Relaxed structures from a DFT study of these cases:
- TiO2 (I41/amd)
- anatase TiO2; stress-free

They can include metastable forms, forms that only their symmetry keeps from distorting, and reference structures, such as a clean host or a free molecule. Many lattices were held, and may come from another functional. Learned potentials proposed many of the starting structures, and made any amorphous part.

A crystal, started in the anatase structure (TiO2), relaxed in PBEsol with the lattice free:
{"group": "I4_1/amd", "origin": 2, "cell": {"a": 3.77, "c": 9.553}, "sites": [["O", "8e", 0, 0.25, 0.1675], ["Ti", "4b", 0, 0.25, 0.375]]}

A crystal, started in the anatase structure (TiO2), relaxed in r2SCAN+rVV10 with the lattice free:
{"group": "I4_1/amd", "origin": 2, "cell": {"a": 3.775, "c": 9.528}, "sites": [["O", "8e", 0, 0.25, 0.167], ["Ti", "4b", 0, 0.25, 0.375]]}

A crystal, started in the anatase structure (TiO2), relaxed in LDA with the lattice free:
{"group": "I4_1/amd", "origin": 2, "cell": {"a": 3.742, "c": 9.461}, "sites": [["O", "8e", 0, 0.25, 0.167], ["Ti", "4b", 0, 0.25, 0.375]]}
